Relaxed surfaces of Hf4C3N (R-3m)

Miller indices refer to the conventional cell with roughly a = 3.3 Å, c = 31.9 Å. A slab's termination, or an adsorbate's site, needn't be the most stable one. Unless it was free, the lattice is the bulk crystal's, which may come from another functional.

A (01-18) slab (12 C, 16 Hf and 4 N atoms), relaxed in RPBE:
32
Lattice="3.2955 0 0 0 13.1659 0 0 0 22.0481" pbc="T T F"
C 0 6.528 7.485
C 0 9.874 7.489
C 0 0.044 7.555
N 0 3.256 7.577
Hf 1.648 4.948 7.634
Hf 1.648 8.215 7.602
Hf 1.648 11.5 7.614
Hf 1.648 1.616 7.687
N 1.648 1.634 9.836
C 1.648 4.897 9.835
C 1.648 8.212 9.839
Hf 0 3.331 9.902
Hf 0 6.587 9.882
Hf 0 9.841 9.864
C 1.648 11.534 9.855
Hf 0 13.1 9.88
Hf 1.648 11.452 12.146
Hf 1.648 1.683 12.168
C 0 3.25 12.193
Hf 1.648 4.943 12.184
C 0 6.571 12.209
Hf 1.648 8.196 12.166
C 0 9.887 12.213
N 0 13.149 12.212
Hf 0 0.001 14.361
Hf 0 3.283 14.434
Hf 0 6.569 14.446
Hf 0 9.835 14.415
C 1.648 1.573 14.493
N 1.648 11.527 14.471
C 1.648 4.909 14.559
C 1.648 8.255 14.563

A (01-18) slab with H added as an adsorbate (24 C, 1 H, 32 Hf and 8 N atoms), relaxed in RPBE with the first 32 atoms held:
65
Lattice="6.591 0 0 0 13.1659 0 0 0 22.0481" pbc="T T F"
C 0 6.528 6.235
C 3.295 6.528 6.235
C 0 9.874 6.239
C 3.295 9.874 6.239
C 0 0.044 6.305
C 3.295 0.044 6.305
N 0 3.256 6.327
N 3.295 3.256 6.327
Hf 1.648 1.616 6.437
Hf 4.943 1.616 6.437
Hf 1.648 4.948 6.384
Hf 4.943 4.948 6.384
Hf 1.648 8.215 6.352
Hf 4.943 8.215 6.352
Hf 1.648 11.5 6.364
Hf 4.943 11.5 6.364
N 1.648 1.634 8.586
N 4.943 1.634 8.586
C 1.648 4.897 8.585
C 4.943 4.897 8.585
Hf 0 6.587 8.632
Hf 3.295 6.587 8.632
C 1.648 8.212 8.589
C 4.943 8.212 8.589
Hf 0 9.841 8.614
Hf 3.295 9.841 8.614
C 1.648 11.534 8.605
C 4.943 11.534 8.605
Hf 0 13.1 8.63
Hf 3.295 13.1 8.63
Hf 0 3.331 8.652
Hf 3.295 3.331 8.652
Hf 1.648 1.67 10.915
Hf 4.943 1.663 10.9
Hf 1.648 4.942 10.943
Hf 4.943 4.936 10.933
Hf 1.648 8.206 10.912
Hf 4.943 8.212 10.902
Hf 1.648 11.457 10.892
Hf 4.943 11.457 10.892
C 0.003 3.251 10.953
C 3.292 3.251 10.953
C 0.002 6.57 10.966
C 3.294 6.57 10.966
C 0 9.885 10.96
C 3.295 9.885 10.96
N -0.001 13.145 10.957
N 3.296 13.145 10.957
Hf 0.002 13.153 13.107
Hf 3.294 13.153 13.107
C 1.648 1.561 13.243
Hf 3.328 3.237 13.17
Hf 6.558 3.237 13.17
Hf 3.329 6.603 13.176
Hf 6.558 6.603 13.176
Hf 0.003 9.844 13.159
Hf 3.292 9.844 13.159
N 1.648 11.522 13.223
N 4.943 11.521 13.228
C 4.943 1.566 13.254
C 4.943 4.904 13.307
C 1.648 8.258 13.319
C 4.943 8.25 13.3
C 1.648 4.892 13.361
H 1.648 5.198 14.449

A (01-18) slab with H added as an adsorbate (24 C, 1 H, 32 Hf and 8 N atoms), relaxed in RPBE with the first 32 atoms held:
65
Lattice="6.591 0 0 0 13.1659 0 0 0 22.0481" pbc="T T F"
C 0 6.528 6.235
C 3.295 6.528 6.235
C 0 9.874 6.239
C 3.295 9.874 6.239
C 0 0.044 6.305
C 3.295 0.044 6.305
N 0 3.256 6.327
N 3.295 3.256 6.327
Hf 1.648 1.616 6.437
Hf 4.943 1.616 6.437
Hf 1.648 4.948 6.384
Hf 4.943 4.948 6.384
Hf 1.648 8.215 6.352
Hf 4.943 8.215 6.352
Hf 1.648 11.5 6.364
Hf 4.943 11.5 6.364
N 1.648 1.634 8.586
N 4.943 1.634 8.586
C 1.648 4.897 8.585
C 4.943 4.897 8.585
Hf 0 6.587 8.632
Hf 3.295 6.587 8.632
C 1.648 8.212 8.589
C 4.943 8.212 8.589
Hf 0 9.841 8.614
Hf 3.295 9.841 8.614
C 1.648 11.534 8.605
C 4.943 11.534 8.605
Hf 0 13.1 8.63
Hf 3.295 13.1 8.63
Hf 0 3.331 8.652
Hf 3.295 3.331 8.652
Hf 1.625 1.655 10.949
Hf 4.966 1.655 10.949
C 0 3.246 10.95
C 3.295 3.242 10.938
Hf 1.647 4.941 10.933
Hf 4.944 4.941 10.933
Hf 1.647 8.202 10.914
Hf 4.944 8.202 10.914
Hf 1.629 11.48 10.916
Hf 4.962 11.48 10.916
N 0 13.155 10.892
C 0 6.574 10.956
C 3.295 6.575 10.957
C 0 9.894 10.966
C 3.295 9.897 10.956
N 3.295 13.154 10.971
Hf 3.295 0.004 13.135
C 1.657 1.583 13.246
C 4.934 1.583 13.246
Hf 0 3.294 13.194
Hf 3.295 3.283 13.188
Hf 0 6.577 13.196
Hf 3.295 6.576 13.192
Hf 0 9.842 13.175
Hf 3.295 9.851 13.158
N 1.664 11.522 13.194
N 4.927 11.522 13.194
C 1.648 4.911 13.307
C 4.943 4.911 13.307
C 1.646 8.256 13.312
C 4.945 8.256 13.312
Hf -0.001 13.162 13.441
H 0 12.899 15.315
